Relaxed crystal structures

Zr2CAs (P63/mmc), relaxed in r2SCAN:
{"group": "P6_3/mmc", "cell": {"a": 3.491, "c": 12.505}, "sites": [["Zr", "4f", "1/3", "2/3", 0.6008], ["C", "2a", 0, 0, 0], ["As", "2c", "1/3", "2/3", 0.25]]}

ZrAs (P63/mmc), relaxed in r2SCAN:
{"group": "P6_3/mmc", "cell": {"a": 3.832, "c": 12.89}, "sites": [["Zr", "4f", "1/3", "2/3", 0.6168], ["As", "2a", 0, 0, 0], ["As", "2c", "1/3", "2/3", 0.25]]}

Nb2CAs (P63/mmc), relaxed in r2SCAN:
{"group": "P6_3/mmc", "cell": {"a": 3.344, "c": 11.877}, "sites": [["Nb", "4f", "1/3", "2/3", 0.5944], ["C", "2a", 0, 0, 0], ["As", "2c", "1/3", "2/3", 0.25]]}

HfAs (P63/mmc), relaxed in r2SCAN:
{"group": "P6_3/mmc", "cell": {"a": 3.793, "c": 12.684}, "sites": [["Hf", "4f", "1/3", "2/3", 0.6171], ["As", "2a", 0, 0, 0], ["As", "2c", "1/3", "2/3", 0.25]]}

Nb2BAs (P63/mmc), relaxed in r2SCAN:
{"group": "P6_3/mmc", "cell": {"a": 3.387, "c": 11.996}, "sites": [["Nb", "4f", "1/3", "2/3", 0.6005], ["B", "2a", 0, 0, 0], ["As", "2c", "1/3", "2/3", 0.25]]}

Zr2AsTe (P63/mmc), relaxed in r2SCAN:
{"group": "P6_3/mmc", "cell": {"a": 4.006, "c": 13.082}, "sites": [["Zr", "4f", "1/3", "2/3", 0.6004], ["As", "2a", 0, 0, 0], ["Te", "2c", "1/3", "2/3", 0.25]]}

Y2AsTe (P63/mmc), relaxed in r2SCAN:
{"group": "P6_3/mmc", "cell": {"a": 4.185, "c": 14.265}, "sites": [["Y", "4f", "1/3", "2/3", 0.608], ["As", "2a", 0, 0, 0], ["Te", "2c", "1/3", "2/3", 0.25]]}

Y2AsTe (R-3m), relaxed in r2SCAN:
{"group": "R-3m", "cell": {"a": 4.199, "c": 21.202}, "sites": [["As", "3a", 0, 0, 0], ["Te", "3b", 0, 0, 0.5], ["Y", "6c", 0, 0, 0.2609]]}

Sc2BiAs (P63/mmc), relaxed in r2SCAN:
{"group": "P6_3/mmc", "cell": {"a": 4.03, "c": 13.5}, "sites": [["Sc", "4f", "1/3", "2/3", 0.6103], ["As", "2a", 0, 0, 0], ["Bi", "2c", "1/3", "2/3", 0.25]]}

Lu2BiAs (P63/mmc), relaxed in r2SCAN:
{"group": "P6_3/mmc", "cell": {"a": 4.176, "c": 13.92}, "sites": [["Lu", "4f", "1/3", "2/3", 0.6118], ["As", "2a", 0, 0, 0], ["Bi", "2c", "1/3", "2/3", 0.25]]}

TiAs (P63/mmc), relaxed in r2SCAN:
{"group": "P6_3/mmc", "cell": {"a": 3.642, "c": 12.028}, "sites": [["Ti", "4f", "1/3", "2/3", 0.6175], ["As", "2a", 0, 0, 0], ["As", "2c", "1/3", "2/3", 0.25]]}
